Relaxed crystal structures

BaMn3Se4 (P-43m), relaxed in r2SCAN:
{"group": "P-43m", "cell": {"a": 6.185}, "sites": [["Ba", "1a", 0, 0, 0], ["Mn", "3c", 0, 0.5, 0.5], ["Se", "4e", 0.2844, 0.2844, 0.2844]]}

BaMn3Se4 (P3121), relaxed in r2SCAN:
{"group": "P3_121", "cell": {"a": 7.236, "c": 16.048}, "sites": [["Ba", "3a", 0.5761, 0, "1/3"], ["Mn", "3b", 0.761, 0, "5/6"], ["Mn", "6c", 0.0834, 0.5248, 0.4156], ["Se", "6c", 0.4184, 0.5094, 0.3871], ["Se", "6c", 0.8792, 0.2134, 0.5101]]}

BaMn3Se4 (Cmcm), relaxed in r2SCAN:
{"group": "Cmcm", "cell": {"a": 4.117, "b": 13.787, "c": 13.635}, "sites": [["Ba", "4c", 0, 0.1214, 0.25], ["Mn", "8f", 0, 0.3755, 0.0532], ["Mn", "4c", 0, 0.8447, 0.25], ["Se", "8f", 0, 0.2591, 0.6053], ["Se", "4c", 0, 0.4439, 0.25], ["Se", "4a", 0, 0, 0]]}

BaMn3Se4 (Pnma), relaxed in r2SCAN:
{"group": "Pnma", "cell": {"a": 6.777, "b": 4.279, "c": 31.086}, "sites": [["Ba", "4c", 0.2537, 0.75, 0.0374], ["Mn", "4c", 0.8068, 0.25, 0.0944], ["Mn", "4c", 0.3004, 0.25, 0.1802], ["Mn", "4c", 0.8009, 0.75, 0.2074], ["Se", "4c", 0.7425, 0.75, 0.0463], ["Se", "4c", 0.1691, 0.25, 0.1057], ["Se", "4c", 0.6747, 0.25, 0.1708], ["Se", "4c", 0.1751, 0.75, 0.2156]]}

BaMn3Se4 (Cmc21), relaxed in r2SCAN:
{"group": "Cmc2_1", "cell": {"a": 4.319, "b": 154.411, "c": 6.689}, "sites": [["Ba", "4a", 0, 0.1788, 0.2561], ["Ba", "4a", 0, 0.6943, 0.7518], ["Ba", "4a", 0, 0.2104, 0.2503], ["Ba", "4a", 0, 0.7261, 0.75], ["Ba", "4a", 0, 0.2421, 0.25], ["Mn", "4a", 0, 0.0075, 0.7967], ["Mn", "4a", 0, 0.5152, 0.2967], ["Mn", "4a", 0, 0.5302, 0.7966], ["Mn", "4a", 0, 0.0378, 0.2967], ["Mn", "4a", 0, 0.0529, 0.7965], ["Mn", "4a", 0, 0.5605, 0.2968], ["Mn", "4a", 0, 0.5756, 0.7963], ["Mn", "4a", 0, 0.0831, 0.2969], ["Mn", "4a", 0, 0.0984, 0.7958], ["Mn", "4a", 0, 0.6056, 0.2972], ["Mn", "4a", 0, 0.6212, 0.7948], ["Mn", "4a", 0, 0.128, 0.2977], ["Mn", "4a", 0, 0.1444, 0.7941], ["Mn", "4a", 0, 0.6503, 0.2968], ["Mn", "4a", 0, 0.6676, 0.8023], ["Se", "4a", 0, 0.0081, 0.1762], ["Se", "4a", 0, 0.5146, 0.6762], ["Se", "4a", 0, 0.5307, 0.1761], ["Se", "4a", 0, 0.0373, 0.6762], ["Se", "4a", 0, 0.0534, 0.1761], ["Se", "4a", 0, 0.56, 0.6763], ["Se", "4a", 0, 0.576, 0.1759], ["Se", "4a", 0, 0.0827, 0.6765], ["Se", "4a", 0, 0.0986, 0.1756], ["Se", "4a", 0, 0.6056, 0.6768], ["Se", "4a", 0, 0.6211, 0.1748], ["Se", "4a", 0, 0.1286, 0.6773], ["Se", "4a", 0, 0.1434, 0.1732], ["Se", "4a", 0, 0.652, 0.6754], ["Se", "4a", 0, 0.6652, 0.1664], ["Se", "4a", 0, 0.1776, 0.7448], ["Se", "4a", 0, 0.6949, 0.2492], ["Se", "4a", 0, 0.2101, 0.7499], ["Se", "4a", 0, 0.7263, 0.25], ["Se", "4a", 0, 0.242, 0.75]]}

BaMnSe2 (Pnma), relaxed in r2SCAN:
{"group": "Pnma", "cell": {"a": 7.486, "b": 4.291, "c": 14.47}, "sites": [["Ba", "4c", 0.3021, 0.75, 0.13], ["Mn", "4c", 0.7703, 0.25, 0.1353], ["Se", "4c", 0.7382, 0.75, 0.0444], ["Se", "4c", 0.0367, 0.25, 0.2392]]}

BaMn3Se4 (Cm), relaxed in r2SCAN:
{"group": "Cm", "cell": {"a": 26.655, "b": 4.166, "c": 7.813, "beta": 92.19}, "sites": [["Ba", "2a", 0.5646, 0, 0.278], ["Ba", "2a", 0.2003, 0, 0.6872], ["Mn", "2a", 0.0556, 0, 0.7442], ["Mn", "2a", 0.7129, 0, 0.2212], ["Mn", "2a", 0.321, 0, 0.9748], ["Mn", "2a", 0.3281, 0, 0.479], ["Mn", "2a", 0.9352, 0, 0.2276], ["Mn", "2a", 0.9394, 0, 0.7521], ["Se", "2a", 0.0018, 0, 0.0054], ["Se", "2a", 0.9925, 0, 0.4925], ["Se", "2a", 0.6075, 0, 0.7138], ["Se", "2a", 0.1595, 0, 0.2551], ["Se", "2a", 0.765, 0, 0.957], ["Se", "2a", 0.7739, 0, 0.4782], ["Se", "2a", 0.3824, 0, 0.2263], ["Se", "2a", 0.3846, 0, 0.743]]}

BaMn3Se4 (Cm), relaxed in r2SCAN:
{"group": "Cm", "cell": {"a": 131.613, "b": 4.211, "c": 7.827, "beta": 90.45}, "sites": [["Ba", "2a", 0.5134, 0, 0.272], ["Ba", "2a", 0.0419, 0, 0.6524], ["Ba", "2a", 0.0679, 0, 0.155], ["Ba", "2a", 0.5964, 0, 0.7872], ["Ba", "2a", 0.6224, 0, 0.2906], ["Ba", "2a", 0.151, 0, 0.6654], ["Ba", "2a", 0.1769, 0, 0.1689], ["Ba", "2a", 0.7055, 0, 0.8019], ["Ba", "2a", 0.7318, 0, 0.3037], ["Ba", "2a", 0.2594, 0, 0.6931], ["Mn", "2a", 0.0126, 0, 0.7383], ["Mn", "2a", 0.5428, 0, 0.196], ["Mn", "2a", 0.567, 0, 0.6992], ["Mn", "2a", 0.0973, 0, 0.2423], ["Mn", "2a", 0.1216, 0, 0.7455], ["Mn", "2a", 0.6518, 0, 0.2105], ["Mn", "2a", 0.6761, 0, 0.7137], ["Mn", "2a", 0.2063, 0, 0.2577], ["Mn", "2a", 0.2303, 0, 0.7612], ["Mn", "2a", 0.7617, 0, 0.2258], ["Mn", "2a", 0.2836, 0, 0.9745], ["Mn", "2a", 0.2848, 0, 0.465], ["Mn", "2a", 0.807, 0, 0.2203], ["Mn", "2a", 0.8066, 0, 0.7247], ["Mn", "2a", 0.3296, 0, 0.9749], ["Mn", "2a", 0.3294, 0, 0.4759], ["Mn", "2a", 0.8521, 0, 0.2288], ["Mn", "2a", 0.8522, 0, 0.728], ["Mn", "2a", 0.3748, 0, 0.9814], ["Mn", "2a", 0.3749, 0, 0.4813], ["Mn", "2a", 0.8975, 0, 0.234], ["Mn", "2a", 0.8975, 0, 0.7347], ["Mn", "2a", 0.4202, 0, 0.9872], ["Mn", "2a", 0.4201, 0, 0.4873], ["Mn", "2a", 0.9428, 0, 0.242], ["Mn", "2a", 0.9429, 0, 0.7385], ["Mn", "2a", 0.4653, 0, 0.9925], ["Mn", "2a", 0.4657, 0, 0.494], ["Mn", "2a", 0.9881, 0, 0.2356], ["Mn", "2a", 0.9882, 0, 0.757], ["Se", "2a", 0.0012, 0, 0.0026], ["Se", "2a", 0.9994, 0, 0.4942], ["Se", "2a", 0.5229, 0, 0.6973], ["Se", "2a", 0.0325, 0, 0.2355], ["Se", "2a", 0.5533, 0, 0.927], ["Se", "2a", 0.5566, 0, 0.4269], ["Se", "2a", 0.0773, 0, 0.7419], ["Se", "2a", 0.5871, 0, 0.1995], ["Se", "2a", 0.1078, 0, 0.5149], ["Se", "2a", 0.1111, 0, 0.0153], ["Se", "2a", 0.6318, 0, 0.7053], ["Se", "2a", 0.1416, 0, 0.2506], ["Se", "2a", 0.6623, 0, 0.9406], ["Se", "2a", 0.6656, 0, 0.4412], ["Se", "2a", 0.1863, 0, 0.7564], ["Se", "2a", 0.6961, 0, 0.2142], ["Se", "2a", 0.2168, 0, 0.5287], ["Se", "2a", 0.2201, 0, 0.0316], ["Se", "2a", 0.7406, 0, 0.7249], ["Se", "2a", 0.251, 0, 0.2665], ["Se", "2a", 0.7724, 0, 0.958], ["Se", "2a", 0.774, 0, 0.4755], ["Se", "2a", 0.2963, 0, 0.2148], ["Se", "2a", 0.2959, 0, 0.727], ["Se", "2a", 0.8189, 0, 0.9724], ["Se", "2a", 0.8186, 0, 0.4756], ["Se", "2a", 0.3414, 0, 0.228], ["Se", "2a", 0.3415, 0, 0.726], ["Se", "2a", 0.8641, 0, 0.9802], ["Se", "2a", 0.8642, 0, 0.4797], ["Se", "2a", 0.3868, 0, 0.2327], ["Se", "2a", 0.3868, 0, 0.7332], ["Se", "2a", 0.9095, 0, 0.9858], ["Se", "2a", 0.9094, 0, 0.4859], ["Se", "2a", 0.4321, 0, 0.2394], ["Se", "2a", 0.4321, 0, 0.7383], ["Se", "2a", 0.9547, 0, 0.9919], ["Se", "2a", 0.955, 0, 0.4918], ["Se", "2a", 0.4775, 0, 0.2419], ["Se", "2a", 0.4775, 0, 0.7477]]}

BaMn3Se4 (P3121), relaxed in r2SCAN:
{"group": "P3_121", "cell": {"a": 6.823, "c": 16.526}, "sites": [["Ba", "3a", 0.554, 0, "1/3"], ["Mn", "3b", 0.7147, 0, "5/6"], ["Mn", "6c", 0.9291, 0.5585, 0.421], ["Se", "6c", 0.5469, 0.5014, 0.3843], ["Se", "6c", 0.8864, 0.2221, 0.5005]]}

BaMn3Se4 (I-42m), relaxed in r2SCAN:
{"group": "I-42m", "cell": {"a": 6.911, "c": 8.899}, "sites": [["Ba", "2a", 0, 0, 0], ["Mn", "2b", 0, 0, 0.5], ["Mn", "4d", 0, 0.5, 0.25], ["Se", "8i", 0.2074, 0.2074, 0.3338]]}

BaMn3Se4 (Ama2), relaxed in r2SCAN:
{"group": "Ama2", "cell": {"a": 11.16, "b": 11.628, "c": 6.868}, "sites": [["Ba", "4a", 0, 0, 0], ["Mn", "4b", 0.25, 0.1461, 0.575], ["Mn", "8c", 0.1229, 0.2827, 0.1004], ["Se", "8c", 0.0792, 0.2496, 0.7419], ["Se", "4b", 0.25, 0.1132, 0.2119], ["Se", "4b", 0.25, 0.9445, 0.7248]]}

BaMn3Se4 (P6522), relaxed in r2SCAN:
{"group": "P6_522", "cell": {"a": 6.816, "c": 33.002}, "sites": [["Ba", "6b", 0.4539, 0.9078, 0.75], ["Mn", "6a", 0.2036, 0, 0], ["Mn", "12c", 0.8386, 0.47, 0.7946], ["Se", "12c", 0.4676, 0.4347, 0.7758], ["Se", "12c", 0.8021, 0.1344, 0.8332]]}
